Relaxed crystal structures

RbLaTa2O7 (P4/mmm), relaxed in r2SCAN:
{"group": "P4/mmm", "cell": {"a": 3.876, "c": 11.238}, "sites": [["Rb", "1a", 0, 0, 0], ["La", "1b", 0, 0, 0.5], ["Ta", "2h", 0.5, 0.5, 0.2961], ["O", "1d", 0.5, 0.5, 0.5], ["O", "2h", 0.5, 0.5, 0.1375], ["O", "4i", 0, 0.5, 0.3345]]}

LiSrTa2O6F (Imma), relaxed in r2SCAN:
{"group": "Imma", "cell": {"a": 7.352, "b": 7.449, "c": 10.438}, "sites": [["Li", "4c", 0.25, 0.25, 0.25], ["Sr", "4a", 0, 0, 0], ["Ta", "4b", 0, 0, 0.5], ["Ta", "4d", 0.25, 0.25, 0.75], ["O", "4e", 0, 0.25, 0.4384], ["O", "4e", 0, 0.25, 0.8212], ["O", "16j", 0.1941, 0.0603, 0.6244], ["F", "4e", 0, 0.25, 0.1502]]}

NaSrTa2O6F (Imma), relaxed in r2SCAN:
{"group": "Imma", "cell": {"a": 7.409, "b": 7.48, "c": 10.494}, "sites": [["Na", "4c", 0.25, 0.25, 0.25], ["Sr", "4a", 0, 0, 0], ["Ta", "4b", 0, 0, 0.5], ["Ta", "4d", 0.25, 0.25, 0.75], ["O", "4e", 0, 0.25, 0.4386], ["O", "4e", 0, 0.25, 0.8193], ["O", "16j", 0.1927, 0.0617, 0.6242], ["F", "4e", 0, 0.25, 0.1359]]}

LiCaTa2O6F (Imma), relaxed in r2SCAN:
{"group": "Imma", "cell": {"a": 7.282, "b": 7.383, "c": 10.339}, "sites": [["Li", "4c", 0.25, 0.25, 0.25], ["Ca", "4a", 0, 0, 0], ["Ta", "4b", 0, 0, 0.5], ["Ta", "4d", 0.25, 0.25, 0.75], ["O", "4e", 0, 0.25, 0.4349], ["O", "4e", 0, 0.25, 0.8244], ["O", "16j", 0.1979, 0.058, 0.6237], ["F", "4e", 0, 0.25, 0.1316]]}

CsPrTa2O7 (P4/mmm), relaxed in r2SCAN:
{"group": "P4/mmm", "cell": {"a": 3.888, "c": 11.395}, "sites": [["Cs", "1a", 0, 0, 0], ["Pr", "1b", 0, 0, 0.5], ["Ta", "2h", 0.5, 0.5, 0.3025], ["O", "1d", 0.5, 0.5, 0.5], ["O", "2h", 0.5, 0.5, 0.146], ["O", "4i", 0, 0.5, 0.3401]]}

NaLaTa2O7 (I-4m2), relaxed in r2SCAN:
{"group": "I-4m2", "cell": {"a": 3.885, "c": 21.413}, "sites": [["Na", "2a", 0, 0, 0], ["La", "2c", 0, 0.5, 0.25], ["Ta", "4f", 0, 0.5, 0.6437], ["O", "2d", 0, 0.5, 0.75], ["O", "4e", 0, 0, 0.1631], ["O", "4e", 0, 0, 0.3358], ["O", "4f", 0, 0.5, 0.5604]]}

KLaTa2O7 (Amm2), relaxed in r2SCAN:
{"group": "Amm2", "cell": {"a": 3.88, "b": 3.889, "c": 22.208}, "sites": [["K", "2a", 0, 0, 0], ["La", "2a", 0, 0, 0.2344], ["Ta", "2b", 0.5, 0, 0.6314], ["Ta", "2b", 0.5, 0, 0.8368], ["O", "2a", 0, 0, 0.6494], ["O", "2a", 0, 0, 0.8165], ["O", "2b", 0.5, 0, 0.1493], ["O", "2b", 0.5, 0, 0.3163], ["O", "2b", 0.5, 0, 0.5506], ["O", "2b", 0.5, 0, 0.7327], ["O", "2b", 0.5, 0, 0.9165]]}
